Relaxed structures: GaAs0.75Sb0.25/In0.5625Al0.375Ga0.0625As0.9375Sb0.0625 on InP(001)

Each layer is strained to the substrate's lattice, and an alloy is one quasirandom cell.

Bulk In0.5625Al0.375Ga0.0625As0.9375Sb0.0625, strained in its (001) plane (6 Al, 15 As, 1 Ga, 9 In and 1 Sb atoms), relaxed in r2SCAN+rVV10:
32
Lattice="8.3226 0 0 0 8.3226 0 0 0 11.9318" pbc="T T T"
In 4.181 4.188 0.821
In 8.297 4.195 0.826
Ga 4.196 8.281 0.813
In 8.287 8.283 0.801
As 2.184 8.209 2.241
As 2.089 4.272 2.33
As 6.224 4.159 2.441
As 6.135 8.319 2.353
In 2.136 2.073 3.725
Al 2.129 6.247 3.73
Al 6.19 6.255 3.748
Al 6.185 2.065 3.754
As 0.008 6.239 4.988
As 8.226 2.095 5.096
As 4.148 6.227 5.192
As 4.257 2.103 5.298
In 0.056 8.297 6.575
Al 4.111 8.302 6.571
Al 4.182 4.196 6.668
In 8.282 4.203 6.658
As 2.184 0.003 8.06
As 2.178 4.16 8.085
As 6.123 4.271 8.201
Sb 6.16 8.229 8.181
In 2.136 2.066 9.667
In 2.134 6.254 9.662
In 6.199 2.158 9.756
Al 6.203 6.164 9.759
As 8.243 6.22 11.104
As 0.028 2.093 11.219
As 4.254 6.319 11.237
As 4.143 1.986 11.351

A superlattice of the two layers (9 Al, 41 As, 26 Ga, 13 In and 7 Sb atoms), relaxed in r2SCAN:
96
Lattice="8.3226 0 0 0 8.3226 0 0 0 34.871" pbc="T T T"
Ga 0.06 4.15 0.558
Ga 4.098 4.177 0.639
Ga 8.303 0.01 0.687
Ga 4.184 8.308 0.729
As 2.062 0.015 2.04
As 2.05 4.141 2.012
As 6.268 0.004 2.131
Sb 6.271 4.169 2.108
Ga 2.07 2.076 3.444
Ga 1.998 6.24 3.362
Ga 6.253 2 3.596
Ga 6.355 6.337 3.563
As 0.057 2.065 4.909
As 4.105 2.063 4.901
As 0.082 6.257 4.917
Sb 4.11 6.252 4.909
Ga 0.118 0.006 6.307
Ga 0.102 4.154 6.287
Ga 4.04 0.092 6.375
Ga 4.057 4.063 6.352
As 2.062 0.017 7.808
Sb 6.254 0.016 7.797
As 2.066 4.142 7.796
Sb 6.253 4.144 7.79
Ga 2.062 2.071 9.192
Ga 2.078 6.251 9.175
Ga 6.239 6.237 9.347
Ga 6.256 2.084 9.374
As 0.055 2.081 10.642
As 4.105 2.073 10.634
As 0.049 6.245 10.645
As 4.106 6.249 10.637
Ga 0.036 0.021 12.016
Ga 4.122 0.002 12.037
Ga 0.112 4.145 12
Ga 4.041 4.159 11.989
As 2.062 0.01 13.436
As 6.258 0.028 13.362
Sb 6.234 4.142 13.427
As 2.08 4.143 13.482
Ga 2.012 6.263 14.801
Ga 6.328 6.368 14.798
Ga 2.087 2.046 14.88
Ga 6.225 1.962 14.909
As 8.32 2.053 16.24
As 8.317 6.276 16.211
As 4.153 1.949 16.309
Sb 4.181 6.351 16.276
In 4.201 4.078 17.824
In 8.276 4.173 17.787
Ga 4.156 0.063 17.899
In 8.318 8.319 17.858
As 2.079 4.251 19.313
As 2.173 8.263 19.339
As 6.14 0.029 19.387
As 6.235 4.15 19.456
Al 2.13 6.233 20.737
In 2.111 2.116 20.811
Al 6.198 2.079 20.807
Al 6.186 6.261 20.759
As 0.007 6.238 22.01
As 8.212 2.106 22.181
As 4.146 6.224 22.214
As 4.26 2.115 22.344
In 0.05 8.285 23.628
Al 4.107 8.301 23.603
Al 4.183 4.204 23.711
In 8.274 4.223 23.717
As 2.189 -0.001 25.106
As 2.182 4.164 25.13
Sb 6.146 8.219 25.235
As 6.114 4.276 25.253
In 2.147 2.068 26.718
In 2.145 6.252 26.715
In 6.197 2.159 26.805
Al 6.197 6.154 26.819
As 8.246 6.206 28.145
As 0.031 2.105 28.265
As 4.257 6.302 28.309
As 4.148 1.997 28.427
In 8.313 4.197 29.825
Ga 4.21 8.272 29.805
In 8.278 8.279 29.753
In 4.172 4.189 29.863
As 2.168 8.183 31.183
As 6.159 8.309 31.343
As 2.072 4.275 31.389
As 6.251 4.162 31.458
In 2.109 2.006 32.693
Al 6.22 2.052 32.748
Al 2.096 6.295 32.754
Al 6.23 6.26 32.768
As 8.247 2.032 34.139
As 0.009 6.291 34.116
As 4.244 2.054 34.218
As 4.155 6.27 34.151
